Relaxed surfaces of Cr3Nb2C4 (R-3m)

Miller indices refer to the conventional cell with roughly a = 3.1 Å, c = 35.3 Å. A slab's termination, or an adsorbate's site, needn't be the most stable one. Unless it was free, the lattice is the bulk crystal's, which may come from another functional.

A (10-17) slab (20 C, 15 Cr and 10 Nb atoms, net moment 10.6 μB), relaxed in r2SCAN:
45
Lattice="3.0745 0 0 -1.5373 13.3039 0 0 0 26.0205" pbc="T T F"
Cr 0 6.224 7.689
C 1.537 7.503 7.751
Nb 0 9.131 8.01
C 1.537 10.653 8.04
C 0 0.148 8.466
Cr 0 12.017 8.467
Nb 1.537 1.62 8.797
C 0 3.317 8.798
Cr 1.537 4.466 9.208
Cr 1.537 7.416 9.815
C 0 8.668 10.098
Nb 1.537 10.278 10.302
C 0 11.859 10.42
Cr 1.537 13.227 10.69
C 1.537 1.406 10.854
Nb 0 2.954 11.138
C 1.537 4.612 11.171
Cr 0 5.834 11.521
Cr 0 8.666 12.115
C 1.537 9.88 12.513
Nb 0 11.535 12.608
C 1.537 13.103 12.772
Cr 1.537 1.214 13.019
C 0 2.694 13.253
Nb 1.537 4.269 13.414
C 0 5.935 13.501
Cr 1.537 7.131 13.902
Cr 1.537 9.957 14.501
C 0 11.183 14.845
Nb 1.537 12.829 14.912
C 1.537 1.092 15.158
Cr 0 2.524 15.325
C 1.537 3.939 15.595
Nb 0 5.528 15.711
C 1.537 7.143 15.908
Cr 0 8.375 16.219
Cr 0 11.319 16.819
Nb 1.537 0.869 17.223
C 1.537 12.486 17.197
C 0 2.336 17.548
Cr 1.537 3.773 17.555
C 0 5.124 17.961
Nb 1.537 6.656 18.005
C 0 8.258 18.297
Cr 1.537 9.535 18.342

A (1 0 -1 10) slab (20 C, 15 Cr and 10 Nb atoms, net moment 10.8 μB), relaxed in r2SCAN:
45
Lattice="3.0745 0 0 0 14.7366 0 0 0 23.6854" pbc="T T F"
C 0 3.008 7.425
C 0 11.712 7.514
C 0 14.56 7.513
Nb 1.537 1.334 7.633
Cr 1.537 4.262 7.602
Cr 1.537 7.246 7.701
C 0 8.54 7.686
Nb 1.537 10.196 7.712
Cr 1.537 13.137 7.722
C 1.537 4.668 9.541
C 1.537 1.444 9.689
Nb 0 3.026 9.74
Cr 0 5.94 9.693
Cr 0 8.773 9.747
C 1.537 13.277 9.678
Cr 0 14.668 9.75
C 1.537 10.06 9.839
Nb 0 11.692 9.799
C 0 6.325 11.646
C 0 0.134 11.819
Nb 1.537 4.661 11.813
Cr 1.537 10.374 11.838
Cr 1.537 1.568 11.856
C 0 3.077 11.875
Cr 1.537 7.57 11.85
Nb 1.537 13.292 11.889
C 0 11.635 12.038
C 1.537 7.896 13.838
Cr 0 3.22 13.946
Nb 0 6.259 13.887
Cr 0 9.179 13.943
Nb 0 0.179 13.987
C 1.537 1.767 13.993
C 1.537 4.669 14.013
Cr 0 11.999 13.998
C 1.537 13.276 14.147
Cr 1.537 4.814 15.978
Nb 1.537 7.759 15.971
C 0 9.397 16.014
Cr 1.537 10.702 15.999
Nb 1.537 1.869 16.069
Cr 1.537 13.669 16.089
C 0 3.37 16.177
C 0 6.223 16.163
C 0 0.19 16.267
